Relaxed surfaces of AgRhO2 (R-3m)

Miller indices refer to the conventional cell with roughly a = 3.1 Å, c = 19.0 Å. A slab's termination, or an adsorbate's site, needn't be the most stable one. Unless it was free, the lattice is the bulk crystal's, which may come from another functional.

A (0001) slab (3 Ag, 6 O and 3 Rh atoms), relaxed in r2SCAN+rVV10 with the first 4 atoms held:
12
Lattice="3.0584 0 0 -1.5292 2.6487 0 0 0 30.9611" pbc="T T F"
O 0 1.766 13.419
Rh 0 0 14.433
O 1.529 0.883 15.448
Ag 1.529 0.883 17.543
O 0 0 7.298
Rh 1.529 0.883 8.204
O 0 1.766 9.236
Ag 0 1.766 11.324
O 1.529 0.883 19.634
Rh 0 1.766 20.658
O 0 0 21.642
Ag 0 0 23.921

A (01-12) slab (6 Ag, 12 O and 6 Rh atoms), relaxed in r2SCAN+rVV10:
24
Lattice="3.0584 0 0 0 6.4643 0 0 0 28.2839" pbc="T T F"
O 0 3.047 7.296
Rh 1.529 1.888 7.785
Ag 0 5.016 7.894
O 0 0.591 8.321
O 1.529 2.25 9.725
Rh 0 1.054 10.302
Ag 1.529 4.294 10.315
O 1.529 6.32 10.9
O 0 1.559 12.294
Rh 1.529 0.344 12.868
Ag 0 3.575 12.861
O 0 5.588 13.435
O 1.529 0.829 14.849
Ag 1.529 2.842 15.423
Rh 0 6.073 15.416
O 1.529 4.859 15.99
O 0 0.097 17.384
Ag 0 2.123 17.969
Rh 1.529 5.364 17.982
O 0 4.167 18.559
O 1.529 5.826 19.963
Ag 1.529 1.401 20.39
Rh 0 4.53 20.499
O 1.529 3.371 20.988

A (1 0 -1 10) slab (7 Ag, 14 O and 7 Rh atoms), relaxed in r2SCAN+rVV10 with the first 12 atoms held:
28
Lattice="3.0584 0 0 0 10.799 0 0 0 26.4145" pbc="T T F"
O 1.529 1.178 11.401
Rh 1.529 3.206 11.588
Ag 0 8.605 11.588
O 1.529 5.234 11.776
O 0 3.343 12.927
Rh 0 5.371 13.114
Ag 1.529 10.771 13.114
O 0 7.399 13.301
O 1.529 5.509 14.452
Ag 0 2.137 14.639
Rh 1.529 7.537 14.639
O 1.529 9.565 14.826
O 0 9.04 7.582
Rh 1.529 9.42 8.638
O 1.529 0.665 8.821
O 0 9.795 9.94
Rh 0 0.991 10.065
Ag 1.529 6.784 10.086
O 0 2.999 10.321
O 0 7.669 15.938
Ag 1.529 4.132 16.089
Rh 0 9.634 16.25
O 0 0.812 16.472
Rh 1.529 1.771 17.335
O 1.529 9.37 17.452
Ag 1.529 6.91 17.765
O 0 2.505 18.315
Ag 0 4.704 18.412

A (0 1 -1 11) slab (8 Ag, 16 O and 8 Rh atoms), relaxed in r2SCAN+rVV10 with the first 12 atoms held:
32
Lattice="3.0584 0 0 1.5292 11.532 0 0 0 25.4905" pbc="T T F"
Rh 3.058 0.19 10.771
O 1.529 1.48 11.149
Ag 3.058 4.84 11.485
O 1.529 8.2 11.82
Rh 3.058 9.491 12.199
O 1.529 10.782 12.577
Ag 1.529 2.61 12.913
O 3.058 5.97 13.249
Rh 1.529 7.26 13.627
O 3.058 8.551 14.006
Ag 3.058 0.379 14.341
O 1.529 3.739 14.677
O 1.529 3.321 7.54
Ag 3.059 7.737 7.689
Rh 3.058 4.567 7.887
O 1.529 5.87 8.235
Ag 1.53 9.758 8.619
O 3.058 1.108 8.991
Rh 1.529 2.377 9.297
O 3.058 3.712 9.663
Ag 1.529 6.998 10.075
O 3.058 10.426 10.397
Rh 3.058 5.012 15.073
O 1.529 6.301 15.418
Ag 3.058 9.77 15.735
O 3.058 1.485 16.131
Rh 1.529 2.797 16.514
O 3.058 4.046 16.824
Ag 1.529 7.804 16.996
O 3.058 10.801 17.526
Rh 3.058 0.51 17.833
O 1.529 1.758 18.22

A (0001) slab (4 Ag, 8 O and 4 Rh atoms), relaxed in r2SCAN+rVV10 with the first 5 atoms held:
16
Lattice="3.0584 0 0 -1.5292 2.6487 0 0 0 37.1796" pbc="T T F"
O 1.529 0.883 15.448
Ag 1.529 0.883 17.543
O 1.529 0.883 19.637
Rh 0 1.766 20.652
O 0 0 21.667
O 0 0 7.298
Rh 1.529 0.883 8.204
O 0 1.766 9.236
Ag 0 1.766 11.324
O 0 1.766 13.419
Rh 0 0 14.433
Ag 0 0 23.761
O 0 0 25.853
Rh 1.529 0.883 26.876
O 0 1.766 27.861
Ag 0 1.766 30.14
